Relaxed structures: I4/mmm In(101) on Pm-3m ZrIr3(111)

3 cells of In(101) on 1 of ZrIr3(111), with [13-1] along [10-1]; the film is strained by −2.6% and −3.3% in the plane and +4.8% along its normal. The learned potential PET-MAD placed the film on the substrate, for up to three pairs of terminations. DFT then relaxed up to 6 Å on each side of the interface, with the rest of the substrate held and the rest of the film rigid, and the same atoms of each slab alone.

The strained slab of I4/mmm In(101) alone (In15), relaxed in r2SCAN+rVV10:
15
Lattice="5.5759 0 0 -2.7879 4.8288 0 0 0 25.6" pbc="T T F"
In 3.771 0.067 7.168
In 0.983 1.675 7.171
In -1.804 3.285 7.17
In 0.05 0.027 9.982
In 2.838 1.636 9.985
In 0.05 3.246 9.984
In 1.904 0.04 12.797
In -0.884 1.65 12.797
In 1.904 3.259 12.797
In 3.775 0.015 15.585
In 0.987 1.625 15.585
In -1.801 3.234 15.585
In 0.07 0.008 18.372
In 2.858 1.617 18.372
In 0.07 3.227 18.372
